Relaxed surfaces of SiNi6Cu3Ga2 (P-3m1)

Miller indices refer to the conventional cell with roughly a = 4.0 Å, c = 9.8 Å. A slab's termination, or an adsorbate's site, needn't be the most stable one. Unless it was free, the lattice is the bulk crystal's, which may come from another functional.

A (11-20) slab with CH3 added as an adsorbate (CCu15Ga10H3Ni30Si5), relaxed in r2SCAN with the first 36 atoms held:
64
Lattice="6.8868 0 0 0 9.7516 0 0 0 22.0922" pbc="T T F"
Cu 4.579 1.643 5.738
Ga 2.287 3.218 5.664
Cu 0 4.876 5.709
Ga 4.599 6.533 5.664
Cu 2.308 8.109 5.738
Si 0 0 5.91
Ni 0.044 2.318 5.909
Ni 4.539 4.108 5.877
Ni 2.348 5.644 5.877
Ni 6.843 7.433 5.909
Ni 2.228 0.781 6.005
Ni 4.659 8.971 6.005
Ni 1.134 4.062 7.748
Ni 5.753 5.69 7.748
Si 3.443 0 7.814
Ni 3.41 2.377 7.758
Ga 5.712 3.253 7.773
Cu 3.443 4.876 7.84
Ga 1.175 6.498 7.773
Ni 3.477 7.375 7.758
Ni 5.702 0.782 7.851
Cu 1.111 1.637 7.916
Cu 5.776 8.115 7.916
Ni 1.185 8.97 7.851
Si 0 0 9.796
Ni 2.301 0.706 9.796
Cu 4.512 1.682 9.796
Ni 6.783 2.407 9.796
Ga 2.26 3.229 9.796
Ni 4.593 4.081 9.796
Cu 0 4.876 9.796
Ni 2.294 5.67 9.796
Ga 4.627 6.523 9.796
Ni 0.104 7.344 9.796
Cu 2.375 8.07 9.796
Ni 4.586 9.045 9.796
Ni 5.698 0.828 11.715
Cu 1.079 1.723 11.733
Cu 5.823 8.164 11.667
Ni 1.22 9.041 11.737
Si 3.466 0.032 11.798
Ni 3.427 2.385 11.799
Ga 5.741 3.302 11.815
Ni 1.179 4.143 11.815
Cu 3.534 4.882 11.798
Ni 5.815 5.741 11.821
Ga 1.235 6.57 11.831
Ni 3.537 7.412 11.823
Si 0.049 0.16 13.638
Ni 2.265 0.898 13.585
Ni 4.744 9.058 13.575
Ni 2.502 5.772 13.715
Ni 0.058 7.602 13.682
Ni 0.053 2.54 13.805
Ga 2.386 3.354 13.835
Ni 4.752 4.183 13.838
Cu 0.168 5.109 13.846
Cu 2.41 8.227 13.831
Cu 4.629 1.73 13.864
Ga 4.738 6.645 13.905
C 5.55 2.945 15.401
H 6.582 2.866 15.792
H 5.169 3.908 15.796
H 4.976 2.161 15.919

A (11-20) slab with CH3 added as an adsorbate (CCu15Ga10H3Ni30Si5), relaxed in r2SCAN with the first 36 atoms held:
64
Lattice="6.8868 0 0 0 9.7516 0 0 0 22.0922" pbc="T T F"
Cu 4.579 1.643 5.738
Ga 2.287 3.218 5.664
Cu 0 4.876 5.709
Ga 4.599 6.533 5.664
Cu 2.308 8.109 5.738
Si 0 0 5.91
Ni 0.044 2.318 5.909
Ni 4.539 4.108 5.877
Ni 2.348 5.644 5.877
Ni 6.843 7.433 5.909
Ni 2.228 0.781 6.005
Ni 4.659 8.971 6.005
Ni 1.134 4.062 7.748
Ni 5.753 5.69 7.748
Si 3.443 0 7.814
Ni 3.41 2.377 7.758
Ga 5.712 3.253 7.773
Cu 3.443 4.876 7.84
Ga 1.175 6.498 7.773
Ni 3.477 7.375 7.758
Ni 5.702 0.782 7.851
Cu 1.111 1.637 7.916
Cu 5.776 8.115 7.916
Ni 1.185 8.97 7.851
Si 0 0 9.796
Ni 2.301 0.706 9.796
Cu 4.512 1.682 9.796
Ni 6.783 2.407 9.796
Ga 2.26 3.229 9.796
Ni 4.593 4.081 9.796
Cu 0 4.876 9.796
Ni 2.294 5.67 9.796
Ga 4.627 6.523 9.796
Ni 0.104 7.344 9.796
Cu 2.375 8.07 9.796
Ni 4.586 9.045 9.796
Ni 5.66 0.751 11.741
Cu 1.111 1.547 11.716
Cu 3.391 4.81 11.743
Cu 5.702 8.096 11.716
Ni 1.155 8.898 11.725
Ni 3.389 2.31 11.82
Ga 5.671 3.202 11.83
Ni 1.08 3.986 11.822
Ni 5.695 5.643 11.831
Ga 1.116 6.428 11.821
Ni 3.426 7.306 11.813
Si 3.414 9.689 11.759
Si 6.813 9.617 13.624
Ni 2.229 0.582 13.682
Ni 6.863 2.183 13.675
Ni 4.438 3.991 13.705
Ni 2.245 5.486 13.712
Ni 6.707 7.304 13.688
Ni 4.476 8.882 13.687
Cu 2.153 7.901 13.816
Cu 4.509 1.546 13.892
Ga 2.194 3.085 13.871
Cu 6.786 4.748 13.863
Ga 4.478 6.396 13.899
C 3.628 0.232 15.362
H 2.6 0.263 15.753
H 4.07 9.055 15.756
H 4.163 1.052 15.872
